Relaxed crystal structures

Zn8TeSe7 (F-43m), relaxed in HSE06:
{"group": "F-43m", "cell": {"a": 11.518}, "sites": [["Zn", "16e", 0.1298, 0.1298, 0.1298], ["Zn", "16e", 0.6246, 0.6246, 0.6246], ["Te", "4a", 0, 0, 0], ["Se", "4b", 0.5, 0.5, 0.5], ["Se", "24g", 0.5005, 0.25, 0.25]]}

Cu2BeGeTe4 (I-4), relaxed in HSE06:
{"group": "I-4", "cell": {"a": 5.95, "c": 11.622}, "sites": [["Cu", "2a", 0, 0, 0], ["Cu", "2c", 0, 0.5, 0.25], ["Be", "2b", 0, 0, 0.5], ["Ge", "2d", 0, 0.5, 0.75], ["Te", "8g", 0.2383, 0.2421, 0.3819]]}

Mg2ZnTe3 (Cc), relaxed in HSE06:
{"group": "Cc", "cell": {"a": 7.785, "b": 13.507, "c": 7.768, "beta": 109.27}, "sites": [["Mg", "4a", 0, 0.084, 0], ["Mg", "4a", 0.0005, 0.2526, 0.5004], ["Zn", "4a", 0.0011, 0.4194, 0.0014], ["Te", "4a", 0.3646, 0.416, 0.1197], ["Te", "4a", 0.3794, 0.243, 0.6205], ["Te", "4a", 0.3818, 0.0776, 0.1352]]}

ZnTe (F-43m), relaxed in HSE06:
{"group": "F-43m", "cell": {"a": 6.148}, "sites": [["Zn", "4a", 0, 0, 0], ["Te", "4c", 0.25, 0.25, 0.25]]}

Cu2CdSiTe4 (I-42m), relaxed in HSE06:
{"group": "I-42m", "cell": {"a": 6.159, "c": 11.907}, "sites": [["Cu", "4d", 0, 0.5, 0.25], ["Cd", "2a", 0, 0, 0], ["Si", "2b", 0, 0, 0.5], ["Te", "8i", 0.2281, 0.2281, 0.3676]]}

Cd2TeSe (P-4m2), relaxed in HSE06:
{"group": "P-4m2", "cell": {"a": 4.497, "c": 6.337}, "sites": [["Cd", "2g", 0, 0.5, 0.2673], ["Te", "1a", 0, 0, 0], ["Se", "1c", 0.5, 0.5, 0.5]]}

Cd2TeSe (I-42d), relaxed in HSE06:
{"group": "I-42d", "cell": {"a": 6.353, "c": 12.681}, "sites": [["Te", "4a", 0, 0, 0], ["Se", "4b", 0, 0, 0.5], ["Cd", "8d", 0.2713, 0.25, 0.125]]}

CsCuTe3 (C2/c), relaxed in HSE06:
{"group": "C2/c", "cell": {"a": 7.081, "b": 13.587, "c": 8.201, "beta": 105.18}, "sites": [["Cs", "4e", 0, 0.1679, 0.25], ["Cu", "4e", 0, 0.4605, 0.25], ["Te", "4e", 0, 0.81, 0.25], ["Te", "8f", 0.2076, 0.4287, 0.051]]}

CsCuTe3 (C2/c), relaxed in HSE06:
{"group": "C2/c", "cell": {"a": 8.035, "b": 14.516, "c": 6.734, "beta": 108.76}, "sites": [["Cs", "4e", 0, 0.1647, 0.25], ["Cu", "4e", 0, 0.5004, 0.25], ["Te", "4e", 0, 0.6858, 0.25], ["Te", "8f", 0.2189, 0.4159, 0.0905]]}

KCuTe3 (C2/c), no spin, relaxed in HSE06:
{"group": "C2/c", "cell": {"a": 7.461, "b": 14.019, "c": 6.768, "beta": 101.61}, "sites": [["K", "4e", 0, 0.2047, 0.25], ["Cu", "4e", 0, 0.4989, 0.25], ["Te", "4e", 0, 0.6931, 0.25], ["Te", "8f", 0.228, 0.4148, 0.0545]]}
